Relaxed structures: P-6m2 GaSe(0001) on R-3m Bi2Te3(0001)

4 cells of GaSe(0001) on 3 of Bi2Te3(0001), with [11-20] along [10-10]; the film is strained by +1.2% and +1.2% in the plane and −0.8% along its normal. The learned potential PET-MAD placed the film on the substrate, for up to three pairs of terminations. DFT then relaxed up to 6 Å on each side of the interface, with the rest of the substrate held and the rest of the film rigid, and the same atoms of each slab alone.

The interface (18 Bi, 32 Ga, 32 Se and 27 Te atoms), relaxed in r2SCAN+rVV10:
109
Lattice="0 7.6092 0 -6.5898 -3.8046 0 0 0 76.8" pbc="T T F"
Te -6.583 -3.8 8.063
Te -4.386 0.005 8.063
Te -2.189 3.81 8.063
Bi -4.386 -2.531 9.77
Bi -6.583 1.273 9.77
Bi -2.19 1.273 9.77
Te -6.586 -1.264 11.834
Te -2.193 -1.264 11.834
Te -4.39 2.54 11.834
Bi -4.393 0 13.87
Bi 0 0 13.87
Bi -2.197 3.805 13.87
Te -4.393 -2.536 15.589
Te -2.197 1.268 15.589
Te 0 5.073 15.589
Te -2.197 -1.268 18.602
Te -4.393 2.536 18.602
Te 0 2.536 18.602
Bi -4.393 0 20.321
Bi 0 0 20.321
Bi -2.197 3.805 20.321
Te -4.393 -2.536 22.359
Te -2.197 1.268 22.359
Te 0 5.073 22.359
Bi -2.197 -1.268 24.398
Bi -4.393 2.536 24.398
Bi 0 2.536 24.398
Te -4.393 0 26.117
Te 0 0 26.117
Te -2.197 3.805 26.117
Te -4.393 -2.536 29.129
Te -2.197 1.268 29.129
Te 0 5.073 29.129
Bi -2.197 -1.268 30.848
Bi -4.393 2.536 30.848
Bi 0 2.536 30.848
Te -4.408 -0.007 32.893
Te -6.584 3.797 32.888
Te -2.199 3.815 32.89
Bi -2.203 1.264 34.918
Bi -4.405 -2.539 34.95
Bi -0.01 5.067 34.95
Te -2.208 -1.232 36.639
Te -4.371 2.512 36.644
Te -0.023 2.526 36.652
Se -5.133 -0.385 40.126
Se -1.86 1.503 40.119
Se -5.165 3.427 40.157
Se -1.847 5.289 40.162
Ga -4.053 -2.287 41.284
Ga -0.773 -0.393 41.284
Ga -4.05 1.516 41.275
Ga -0.742 3.386 41.279
Ga -4.049 -2.297 43.725
Ga -0.754 -0.394 43.723
Ga -4.046 1.506 43.72
Ga -0.749 3.403 43.721
Se -5.145 -0.396 44.862
Se -1.85 1.506 44.862
Se -5.145 3.409 44.862
Se -1.85 5.311 44.862
Se -4.043 -2.296 48.106
Se -0.748 -0.394 48.106
Se -4.043 1.509 48.106
Se -0.748 3.411 48.106
Ga -6.24 -2.296 49.243
Ga -2.945 -0.394 49.243
Ga -6.24 1.508 49.243
Ga -2.945 3.411 49.243
Ga -6.242 -2.298 51.675
Ga -2.947 -0.396 51.675
Ga -6.242 1.506 51.675
Ga -2.947 3.409 51.675
Se -4.045 -2.297 52.813
Se -0.751 -0.395 52.813
Se -4.045 1.507 52.813
Se -0.751 3.409 52.813
Se -5.141 -0.393 56.06
Se -1.847 1.509 56.06
Se -5.141 3.411 56.06
Se -1.847 5.313 56.06
Ga -4.044 -2.296 57.199
Ga -0.749 -0.394 57.199
Ga -4.044 1.508 57.199
Ga -0.749 3.411 57.199
Ga -4.047 -2.299 59.631
Ga -0.752 -0.397 59.631
Ga -4.047 1.506 59.631
Ga -0.752 3.408 59.631
Se -5.145 -0.396 60.77
Se -1.85 1.506 60.77
Se -5.145 3.409 60.77
Se -1.85 5.311 60.77
Se -4.043 -2.296 64.014
Se -0.748 -0.394 64.014
Se -4.043 1.509 64.014
Se -0.748 3.411 64.014
Ga -6.239 -2.297 65.154
Ga -2.944 -0.394 65.154
Ga -6.239 1.508 65.154
Ga -2.944 3.41 65.154
Ga -6.245 -2.297 67.596
Ga -2.95 -0.394 67.596
Ga -6.245 1.508 67.596
Ga -2.95 3.41 67.596
Se -4.048 -2.295 68.737
Se -0.753 -0.393 68.737
Se -4.048 1.509 68.737
Se -0.753 3.411 68.737

The strained slab of P-6m2 GaSe(0001) alone (32 Ga and 32 Se atoms), relaxed in r2SCAN+rVV10:
64
Lattice="0 7.6092 0 -6.5898 -3.8046 0 0 0 43.2" pbc="T T F"
Se -5.15 -0.396 7.301
Se -1.855 1.506 7.301
Se -5.15 3.408 7.301
Se -1.855 5.311 7.301
Ga -4.053 -2.3 8.442
Ga -0.758 -0.397 8.442
Ga -4.053 1.505 8.442
Ga -0.758 3.407 8.442
Ga -4.047 -2.299 10.883
Ga -0.752 -0.397 10.883
Ga -4.047 1.505 10.883
Ga -0.752 3.407 10.883
Se -5.145 -0.396 12.024
Se -1.85 1.506 12.024
Se -5.145 3.409 12.024
Se -1.85 5.311 12.024
Se -4.043 -2.296 15.268
Se -0.748 -0.394 15.268
Se -4.043 1.509 15.268
Se -0.748 3.411 15.268
Ga -6.24 -2.296 16.406
Ga -2.945 -0.394 16.406
Ga -6.24 1.508 16.406
Ga -2.945 3.411 16.406
Ga -6.242 -2.298 18.838
Ga -2.947 -0.396 18.838
Ga -6.242 1.506 18.838
Ga -2.947 3.409 18.838
Se -4.045 -2.297 19.975
Se -0.751 -0.395 19.975
Se -4.045 1.507 19.975
Se -0.751 3.409 19.975
Se -5.141 -0.393 23.223
Se -1.847 1.509 23.223
Se -5.141 3.411 23.223
Se -1.847 5.313 23.223
Ga -4.044 -2.296 24.361
Ga -0.749 -0.394 24.361
Ga -4.044 1.508 24.361
Ga -0.749 3.411 24.361
Ga -4.047 -2.299 26.793
Ga -0.752 -0.397 26.793
Ga -4.047 1.506 26.793
Ga -0.752 3.408 26.793
Se -5.145 -0.396 27.932
Se -1.85 1.506 27.932
Se -5.145 3.409 27.932
Se -1.85 5.311 27.932
Se -4.043 -2.296 31.176
Se -0.748 -0.394 31.176
Se -4.043 1.509 31.176
Se -0.748 3.411 31.176
Ga -6.239 -2.297 32.317
Ga -2.944 -0.394 32.317
Ga -6.239 1.508 32.317
Ga -2.944 3.41 32.317
Ga -6.245 -2.297 34.758
Ga -2.95 -0.394 34.758
Ga -6.245 1.508 34.758
Ga -2.95 3.41 34.758
Se -4.048 -2.295 35.899
Se -0.753 -0.393 35.899
Se -4.048 1.509 35.899
Se -0.753 3.411 35.899

The interface (18 Bi, 32 Ga, 32 Se and 27 Te atoms), relaxed in r2SCAN+rVV10:
109
Lattice="0 7.6092 0 -6.5898 -3.8046 0 0 0 76.8" pbc="T T F"
Te -6.583 -3.8 8.052
Te -4.386 0.005 8.052
Te -2.189 3.81 8.052
Bi -4.386 -2.531 9.759
Bi -6.583 1.273 9.759
Bi -2.19 1.273 9.759
Te -6.586 -1.264 11.824
Te -2.193 -1.264 11.824
Te -4.39 2.54 11.824
Bi -4.393 0 13.86
Bi 0 0 13.86
Bi -2.197 3.805 13.86
Te -4.393 -2.536 15.579
Te -2.197 1.268 15.579
Te 0 5.073 15.579
Te -2.197 -1.268 18.591
Te -4.393 2.536 18.591
Te 0 2.536 18.591
Bi -4.393 0 20.311
Bi 0 0 20.311
Bi -2.197 3.805 20.311
Te -4.393 -2.536 22.349
Te -2.197 1.268 22.349
Te 0 5.073 22.349
Bi -2.197 -1.268 24.387
Bi -4.393 2.536 24.387
Bi 0 2.536 24.387
Te -4.393 0 26.106
Te 0 0 26.106
Te -2.197 3.805 26.106
Te -4.393 -2.536 29.119
Te -2.197 1.268 29.119
Te 0 5.073 29.119
Bi -2.197 -1.268 30.838
Bi -4.393 2.536 30.838
Bi 0 2.536 30.838
Te -4.383 -0.01 32.875
Te -0.002 0.013 32.876
Te -2.209 3.796 32.877
Bi -2.206 1.264 34.944
Bi -4.402 5.065 34.941
Bi -0.004 5.063 34.903
Te -4.429 2.519 36.642
Te -0.003 2.566 36.641
Te -2.168 6.317 36.633
Se -6.408 1.218 40.125
Se -3.088 3.128 40.148
Se -6.404 -2.606 40.156
Se -3.127 -0.668 40.168
Ga -5.327 -0.683 41.285
Ga -2.009 1.223 41.297
Ga -5.293 3.106 41.282
Ga -2.005 5.036 41.283
Ga -5.304 -0.681 43.727
Ga -2.006 1.221 43.736
Ga -5.299 3.122 43.726
Ga -2.005 5.028 43.726
Se -6.399 -2.582 44.867
Se -3.104 -0.68 44.867
Se -6.399 1.223 44.867
Se -3.104 3.125 44.867
Se -4.2 1.224 48.115
Se -0.905 3.127 48.115
Se -4.2 5.029 48.115
Se -0.905 6.931 48.115
Ga -6.397 -2.581 49.253
Ga -3.102 -0.678 49.253
Ga -6.397 1.224 49.253
Ga -3.102 3.126 49.253
Ga -6.4 -2.583 51.686
Ga -3.105 -0.681 51.686
Ga -6.4 1.221 51.686
Ga -3.105 3.124 51.686
Se -4.203 1.222 52.825
Se -0.909 3.124 52.825
Se -4.203 5.027 52.825
Se -0.909 6.929 52.825
Se -6.396 -2.58 56.069
Se -3.101 -0.678 56.069
Se -6.396 1.224 56.069
Se -3.101 3.127 56.069
Ga -5.299 -0.678 57.206
Ga -2.004 1.224 57.206
Ga -5.299 3.126 57.206
Ga -2.004 5.029 57.206
Ga -5.301 -0.68 59.638
Ga -2.006 1.222 59.638
Ga -5.301 3.124 59.638
Ga -2.006 5.027 59.638
Se -6.399 -2.582 60.776
Se -3.104 -0.68 60.776
Se -6.399 1.223 60.776
Se -3.104 3.125 60.776
Se -4.2 1.224 64.023
Se -0.905 3.127 64.023
Se -4.2 5.029 64.023
Se -0.905 6.931 64.023
Ga -6.396 -2.581 65.164
Ga -3.101 -0.679 65.164
Ga -6.396 1.223 65.164
Ga -3.101 3.126 65.164
Ga -6.402 -2.581 67.606
Ga -3.108 -0.679 67.606
Ga -6.402 1.224 67.606
Ga -3.108 3.126 67.606
Se -4.205 1.225 68.748
Se -0.91 3.127 68.748
Se -4.205 5.029 68.748
Se -0.91 6.932 68.748

The strained slab of P-6m2 GaSe(0001) alone (32 Ga and 32 Se atoms), relaxed in r2SCAN+rVV10:
64
Lattice="0 7.6092 0 -6.5898 -3.8046 0 0 0 43.2" pbc="T T F"
Se -6.403 -2.582 7.299
Se -3.108 -0.68 7.299
Se -6.403 1.223 7.299
Se -3.108 3.125 7.299
Ga -5.306 -0.681 8.439
Ga -2.011 1.222 8.439
Ga -5.306 3.124 8.439
Ga -2.011 5.026 8.439
Ga -5.3 -0.681 10.88
Ga -2.006 1.221 10.88
Ga -5.3 3.124 10.88
Ga -2.006 5.026 10.88
Se -6.399 -2.582 12.021
Se -3.104 -0.68 12.021
Se -6.399 1.223 12.021
Se -3.104 3.125 12.021
Se -4.2 1.224 15.268
Se -0.905 3.127 15.268
Se -4.2 5.029 15.268
Se -0.905 6.931 15.268
Ga -6.397 -2.581 16.407
Ga -3.102 -0.678 16.407
Ga -6.397 1.224 16.407
Ga -3.102 3.126 16.407
Ga -6.4 -2.583 18.839
Ga -3.105 -0.681 18.839
Ga -6.4 1.221 18.839
Ga -3.105 3.124 18.839
Se -4.203 1.222 19.978
Se -0.909 3.124 19.978
Se -4.203 5.027 19.978
Se -0.909 6.929 19.978
Se -6.396 -2.58 23.222
Se -3.101 -0.678 23.222
Se -6.396 1.224 23.222
Se -3.101 3.127 23.222
Ga -5.299 -0.678 24.359
Ga -2.004 1.224 24.359
Ga -5.299 3.126 24.359
Ga -2.004 5.029 24.359
Ga -5.301 -0.68 26.791
Ga -2.006 1.222 26.791
Ga -5.301 3.124 26.791
Ga -2.006 5.027 26.791
Se -6.399 -2.582 27.929
Se -3.104 -0.68 27.929
Se -6.399 1.223 27.929
Se -3.104 3.125 27.929
Se -4.2 1.224 31.176
Se -0.905 3.127 31.176
Se -4.2 5.029 31.176
Se -0.905 6.931 31.176
Ga -6.396 -2.581 32.317
Ga -3.101 -0.679 32.317
Ga -6.396 1.223 32.317
Ga -3.101 3.126 32.317
Ga -6.402 -2.581 34.759
Ga -3.108 -0.679 34.759
Ga -6.402 1.224 34.759
Ga -3.108 3.126 34.759
Se -4.205 1.225 35.901
Se -0.91 3.127 35.901
Se -4.205 5.029 35.901
Se -0.91 6.932 35.901
